Relaxed surfaces of CuRh2S4 (Fd-3m)

Miller indices refer to the conventional cell with roughly a = 9.8 Å. A slab's termination, or an adsorbate's site, needn't be the most stable one. Unless it was free, the lattice is the bulk crystal's, which may come from another functional.

A (100) slab (6 Cu, 12 Rh and 24 S atoms), relaxed in r2SCAN with the first 14 atoms held:
42
Lattice="6.9326 0 0 0 6.9326 0 0 0 27.907" pbc="T T F"
Cu 5.199 3.466 12.072
S 0.122 0 13.211
S 3.344 0 13.211
Rh 1.733 1.733 13.298
Rh 1.733 5.199 13.298
S 0.122 3.466 13.384
S 3.344 3.466 13.384
Cu 5.199 0 14.523
S 1.733 1.855 15.662
Rh 0 3.466 15.749
Rh 3.466 3.466 15.749
S 1.733 5.077 15.662
S 5.199 1.855 15.835
S 5.199 5.077 15.835
Cu 1.733 0 7.8
S 3.712 0 8.395
S 6.687 0 8.395
S 3.62 3.466 8.456
S 6.779 3.466 8.456
Rh 5.199 1.823 8.572
Rh 5.199 5.109 8.572
Cu 1.733 3.466 9.677
S 5.199 1.609 10.81
S 5.199 5.323 10.81
Rh 3.511 0 10.859
Rh 6.888 0 10.859
S 1.733 1.582 10.93
S 1.733 5.351 10.93
Cu 1.733 0 16.914
S 3.621 3.466 18.121
S 6.778 3.466 18.121
S 3.585 0 18.191
S 6.814 0 18.191
Rh 5.199 1.679 18.204
Rh 5.199 5.254 18.204
Cu 1.733 3.466 19.38
Rh 0.039 0 20.395
Rh 3.427 0 20.395
S 1.733 1.56 20.557
S 5.199 1.565 20.638
S 1.733 5.373 20.557
S 5.199 5.367 20.638

A (110) slab (6 Cu, 12 Rh and 24 S atoms), relaxed in r2SCAN with the first 14 atoms held:
42
Lattice="6.9326 0 0 0 9.8042 0 0 0 23.1278" pbc="T T F"
Rh 0 0 10.636
Rh 3.466 0 10.636
S 3.588 2.365 10.636
S 6.811 2.365 10.636
Cu 1.733 3.677 10.636
Cu 5.199 6.128 10.636
S 0.122 7.439 10.636
S 3.344 7.439 10.636
S 5.199 0.086 12.247
S 1.733 9.718 12.247
Rh 5.199 2.451 12.369
Rh 1.733 7.353 12.369
S 5.199 4.816 12.491
S 1.733 4.988 12.491
S 6.775 2.553 6.99
S 3.312 7.254 6.992
S 3.471 2.769 7.183
S 0.006 7.035 7.182
Rh 6.681 4.79 7.529
Rh 3.215 5.015 7.529
Cu 1.669 1.583 7.673
Cu 5.139 8.223 7.673
Rh 5.199 2.551 8.811
Rh 1.735 7.254 8.81
S 1.499 4.95 8.884
S 4.964 4.856 8.884
S 5.206 0.148 9.015
S 1.734 9.658 9.014
S 6.871 2.583 14.028
S 0.056 7.222 14.027
Cu 1.765 1.2 14.119
Rh 3.465 4.901 14.111
Rh 6.931 4.903 14.101
Cu 5.161 8.603 14.118
S 3.644 2.512 14.175
S 3.284 7.29 14.174
Rh 5.395 2.365 15.667
Rh 1.531 7.438 15.665
S 5.185 4.688 15.762
S 1.746 5.116 15.762
S 5.863 0.086 15.899
S 1.062 9.717 15.9

A (311) slab (8 Cu, 16 Rh and 32 S atoms), relaxed in r2SCAN with the first 22 atoms held:
56
Lattice="6.9326 0 0 -3.4663 11.4964 0 0 0 26.1643" pbc="T T F"
Rh 1.733 2.613 10.943
Rh 0 8.361 10.943
Rh 3.466 8.361 10.943
Cu 5.199 0.523 11.313
S -1.733 9.855 11.552
S 1.733 9.782 11.708
S 0.122 4.144 11.76
S 3.344 4.144 11.76
Rh 1.733 5.748 12.421
S 1.733 1.715 13.134
S 0.122 7.353 13.082
S 3.344 7.353 13.082
S 5.199 1.641 13.29
Cu -1.733 10.974 13.53
Rh 0 3.135 13.899
Rh 3.466 3.135 13.899
Rh 1.733 8.884 13.899
Cu -1.733 6.793 14.269
S 1.733 4.63 14.508
S 5.199 4.556 14.664
S 0.122 10.415 14.716
S 3.344 10.415 14.716
S 3.653 6.411 7.112
S 5.231 0.727 7.272
S 1.752 0.688 7.357
Cu 1.747 10.188 8.041
Rh -0.036 2.07 8.133
Rh 3.539 2.057 8.145
Rh -1.865 7.776 8.089
Cu 2.235 5.688 8.55
S 5.212 3.583 8.606
S 1.773 3.54 8.695
S -0.147 9.352 8.747
S 3.639 9.384 8.816
Rh -1.721 11.031 9.502
S 0.132 1.099 10.136
S 3.349 1.099 10.15
S -1.737 6.933 10.175
S 1.731 6.869 10.347
Cu 5.197 4.655 10.571
Rh 5.201 0.505 15.369
S -0.182 2.16 16.077
S 3.648 2.169 16.093
S 1.694 7.996 16.137
S -1.784 7.883 16.191
Cu 1.842 5.774 16.419
Cu 1.734 1.333 16.784
Rh 5.231 3.885 16.843
Rh 3.472 9.453 16.755
Rh -0.102 9.385 16.886
S 1.704 10.829 17.462
S 0.131 5.017 17.63
S -1.823 10.822 17.629
S 3.565 5.231 17.729
Rh -1.47 6.493 17.948
S -0.511 8.223 18.872

A (111) slab (8 Cu, 16 Rh and 32 S atoms), relaxed in r2SCAN:
56
Lattice="6.9326 0 0 0 12.0076 0 0 0 25.6609" pbc="T T F"
Rh 5.199 2.99 7.341
Cu 1.733 4.966 8.323
Cu 5.199 10.995 8.446
S 5.199 1.152 8.619
S 3.616 3.906 8.638
S 6.783 3.906 8.638
S 1.733 7.093 8.619
S 0.131 9.917 8.595
S 3.335 9.917 8.595
S 5.199 7.002 8.746
S 1.733 0.99 8.766
Rh 5.199 5.021 10.034
Rh 0.038 8.017 9.967
Rh 3.428 8.017 9.967
Rh 1.733 10.947 9.998
Rh 0.002 1.979 10.057
Rh 3.465 1.979 10.057
S 5.199 3.003 11.31
S 5.199 8.858 11.32
S 1.733 8.993 11.305
S 0.132 0.043 11.352
S 3.334 0.043 11.352
S 1.733 2.842 11.363
S 3.595 6.094 11.355
S 6.804 6.094 11.355
Cu 1.733 4.999 12.091
Cu 5.199 10.993 12.104
Rh 1.733 0.972 12.846
Rh 5.199 7.033 12.815
Cu 5.199 3.007 13.57
Cu 1.733 9.02 13.557
S 0.128 1.912 14.306
S 3.338 1.912 14.306
S 5.199 5.163 14.298
S 3.598 7.962 14.309
S 6.801 7.962 14.309
S 1.733 11.154 14.341
S 1.733 5.003 14.351
S 5.199 11.02 14.356
Rh 1.733 2.985 15.626
Rh 3.468 6.026 15.604
Rh 6.931 6.026 15.604
Rh 5.199 9.066 15.663
Rh 3.505 11.996 15.694
Rh 6.894 11.996 15.694
S 1.733 1.003 16.915
S 5.199 7.015 16.895
S 5.199 0.912 17.042
S 0.149 4.099 17.023
S 3.317 4.099 17.023
S 1.733 6.853 17.042
S 3.597 10.096 17.066
S 6.801 10.096 17.066
Cu 1.733 9.018 17.215
Cu 5.199 3.039 17.338
Rh 1.733 5.015 18.32
